Relaxed structures: Fm-3m HfO2(111) on Fm-3m PbSe(100)

5 cells of HfO2(111) on 3 of PbSe(100), with [1-21] along [001]; the film is strained by +3.5% and −0.4% in the plane and −1.5% along its normal. The learned potential PET-MAD placed the film on the substrate, for up to three pairs of terminations. DFT then relaxed up to 6 Å on each side of the interface, with the rest of the substrate held and the rest of the film rigid, and the same atoms of each slab alone.

The interface (35 Hf, 70 O, 24 Pb and 24 Se atoms), relaxed in r2SCAN+rVV10:
153
Lattice="4.3452 4.3452 0 -8.6904 4.3452 0 0 0 56" pbc="T T F"
Pb -2.178 2.171 6.528
Pb 2.167 2.171 6.528
Se -4.348 4.338 6.508
Se -0.003 4.338 6.508
Pb -2.178 6.516 6.528
Se -4.348 8.683 6.508
Se -2.177 2.169 9.413
Se 2.168 2.169 9.413
Pb -4.349 4.345 9.406
Pb -0.004 4.345 9.406
Pb 4.342 4.345 9.406
Se -2.177 6.514 9.413
Se 0 0 12.615
Pb -2.173 2.173 12.615
Pb 2.173 2.173 12.615
Se -4.345 4.345 12.615
Se 0 4.345 12.615
Pb -2.173 6.518 12.615
Pb 0 0 15.687
Se -2.173 2.173 15.687
Se 2.173 2.173 15.687
Pb -4.345 4.345 15.687
Pb 0 4.345 15.687
Se -2.173 6.518 15.687
Se 0 0 18.76
Pb -2.173 2.173 18.76
Pb 2.173 2.173 18.76
Se -4.345 4.345 18.76
Se 0 4.345 18.76
Pb -2.173 6.518 18.76
Pb 0 0 21.832
Se -2.173 2.173 21.832
Se 2.173 2.173 21.832
Pb -4.345 4.345 21.832
Pb 0 4.345 21.832
Se -2.173 6.518 21.832
Pb -2.136 6.442 24.828
Se -4.321 4.318 24.905
Se 0.012 4.341 24.882
Pb -2.147 2.166 24.958
Pb -6.52 6.476 24.991
Se -4.331 8.597 25.019
Se -2.151 2.165 27.875
Pb -8.598 4.384 27.93
Se -6.523 6.331 27.913
Pb -4.285 4.283 27.967
Pb 0.162 4.479 28.023
Se -2.213 6.301 28.359
O 0.28 5.182 30.367
O -3.966 4.454 30.611
O -7.286 3.942 30.661
O -1.045 1.922 30.835
O 2.413 2.886 30.867
Hf -2.442 6.021 31.157
Hf -3.145 2.454 31.391
Hf -5.84 5.242 31.397
Hf 0.316 3.427 31.527
Hf 3.815 4.324 31.552
O -1.696 4.19 31.929
O -5.241 2.674 32.047
O -4.137 6.597 32.104
O 0.945 1.426 32.313
O 1.738 4.905 32.324
O -5.602 4.996 33.413
O -3.167 2.712 33.462
O 0.141 3.384 33.608
O 3.759 4.135 33.6
O -2.355 5.926 33.82
Hf -5.2 3.035 34.239
Hf -1.789 4.013 34.287
Hf -4.288 6.466 34.3
Hf 0.763 1.302 34.363
Hf 1.721 4.715 34.36
O -1.195 1.836 35.012
O 2.257 2.722 34.974
O -7.222 3.723 34.987
O -0.189 5.439 34.994
O -3.836 4.478 35.095
O 0.817 1.278 36.485
O -5.266 3.016 36.485
O -1.79 3.885 36.485
O 1.686 4.754 36.485
O -4.397 6.492 36.485
Hf -1.203 1.865 37.189
Hf 2.273 2.734 37.189
Hf -3.81 4.472 37.189
Hf -0.334 5.341 37.189
Hf -2.941 7.949 37.189
O -3.224 2.451 37.893
O 0.252 3.32 37.893
O 3.729 4.189 37.893
O -5.831 5.058 37.893
O -2.355 5.927 37.893
O -1.211 1.857 39.349
O 2.266 2.726 39.349
O -3.818 4.464 39.349
O -0.342 5.333 39.349
O -2.949 7.941 39.349
Hf -3.231 2.445 40.053
Hf 0.245 3.314 40.053
Hf 3.722 4.183 40.053
Hf -5.838 5.052 40.053
Hf -2.362 5.921 40.053
O 0.832 1.292 40.757
O -5.252 3.03 40.757
O -1.775 3.899 40.757
O 1.701 4.768 40.757
O -4.383 6.506 40.757
O -3.238 2.437 42.213
O 0.238 3.306 42.213
O 3.714 4.175 42.213
O -5.845 5.044 42.213
O -2.369 5.913 42.213
Hf 0.825 1.286 42.917
Hf -5.258 3.024 42.917
Hf -1.782 3.893 42.917
Hf 1.694 4.762 42.917
Hf -4.389 6.5 42.917
O -1.196 1.872 43.621
O 2.28 2.741 43.621
O -3.803 4.479 43.621
O -0.327 5.348 43.621
O -2.934 7.955 43.621
O 0.795 1.253 45.088
O -5.289 2.991 45.088
O -1.812 3.86 45.088
O 1.664 4.729 45.088
O -4.42 6.467 45.088
Hf -1.236 1.834 45.794
Hf 2.24 2.703 45.794
Hf -3.843 4.441 45.794
Hf -0.367 5.31 45.794
Hf -2.974 7.917 45.794
O -3.256 2.417 46.515
O 0.221 3.286 46.515
O 3.697 4.155 46.515
O -5.863 5.024 46.515
O -2.386 5.893 46.515
O -1.273 1.791 47.912
O 2.203 2.66 47.912
O -3.88 4.398 47.912
O -0.404 5.267 47.912
O -3.011 7.874 47.912
Hf -3.262 2.41 48.623
Hf 0.214 3.28 48.623
Hf 3.69 4.149 48.623
Hf -5.869 5.018 48.623
Hf -2.393 5.887 48.623
O 0.747 1.202 49.397
O -5.337 2.94 49.397
O -1.861 3.809 49.397
O 1.616 4.678 49.397
O -4.468 6.416 49.397

The strained slab of Fm-3m HfO2(111) alone (35 Hf and 70 O atoms), relaxed in r2SCAN+rVV10:
105
Lattice="4.3452 4.3452 0 -8.6904 4.3452 0 0 0 32" pbc="T T F"
O -3.637 4.149 6.739
O -0.185 5.083 6.709
O -6.244 6.766 6.718
O -2.804 7.652 6.736
O -1.067 1.544 6.75
Hf -3.131 2.106 7.478
Hf 0.353 2.956 7.517
Hf -5.739 4.712 7.505
Hf -2.24 5.573 7.498
Hf -4.862 8.169 7.488
O 0.979 0.987 8.2
O -5.128 2.72 8.215
O -1.602 3.598 8.201
O 1.809 4.418 8.21
O -4.245 6.173 8.209
O -3.121 2.096 9.584
O 0.334 2.934 9.628
O 3.826 3.832 9.591
O -5.749 4.695 9.615
O -2.266 5.556 9.608
Hf 0.927 0.931 10.325
Hf -5.156 2.669 10.321
Hf -1.679 3.537 10.32
Hf 1.796 4.408 10.321
Hf -4.286 6.144 10.321
O -1.112 1.501 11.037
O 2.382 2.388 11.027
O -3.709 4.114 11.028
O -0.224 4.994 11.02
O -2.84 7.588 11.03
O 0.887 0.891 12.499
O -5.196 2.629 12.499
O -1.72 3.498 12.499
O 1.756 4.367 12.499
O -4.327 6.105 12.499
Hf -1.133 1.478 13.203
Hf 2.343 2.347 13.203
Hf -3.74 4.085 13.203
Hf -0.264 4.954 13.203
Hf -2.871 7.561 13.203
O -3.154 2.064 13.907
O 0.323 2.933 13.907
O 3.799 3.802 13.907
O -5.761 4.671 13.907
O -2.285 5.54 13.907
O -1.14 1.47 15.363
O 2.336 2.339 15.363
O -3.747 4.077 15.363
O -0.271 4.946 15.363
O -2.878 7.553 15.363
Hf -3.161 2.057 16.067
Hf 0.316 2.926 16.067
Hf 3.792 3.796 16.067
Hf -5.768 4.665 16.067
Hf -2.291 5.534 16.067
O 0.902 0.905 16.771
O -5.181 2.643 16.771
O -1.705 3.512 16.771
O 1.771 4.381 16.771
O -4.312 6.119 16.771
O -3.168 2.049 18.227
O 0.308 2.918 18.227
O 3.784 3.788 18.227
O -5.775 4.657 18.227
O -2.299 5.526 18.227
Hf 0.895 0.899 18.931
Hf -5.188 2.637 18.931
Hf -1.712 3.506 18.931
Hf 1.764 4.375 18.931
Hf -4.319 6.113 18.931
O -1.126 1.484 19.635
O 2.35 2.354 19.635
O -3.733 4.092 19.635
O -0.257 4.961 19.635
O -2.864 7.568 19.635
O 0.865 0.866 21.103
O -1.742 3.473 21.103
O 1.734 4.342 21.103
O -4.349 6.08 21.103
O -0.873 6.949 21.103
Hf -1.166 1.446 21.808
Hf 2.31 2.316 21.808
Hf -3.773 4.054 21.808
Hf -0.297 4.923 21.808
Hf -2.904 7.53 21.808
O -3.185 2.03 22.529
O 0.291 2.899 22.529
O 3.767 3.768 22.529
O -5.792 4.637 22.529
O -2.316 5.506 22.529
O -1.203 1.404 23.926
O 2.273 2.273 23.926
O -3.81 4.011 23.926
O -0.334 4.88 23.926
O -2.941 7.487 23.926
Hf -3.192 2.023 24.637
Hf 0.284 2.892 24.637
Hf 3.761 3.761 24.637
Hf -5.799 4.63 24.637
Hf -2.323 5.499 24.637
O -1.79 3.422 25.411
O 1.686 4.291 25.411
O -7.874 5.16 25.411
O -4.398 6.029 25.411
O -0.921 6.898 25.411
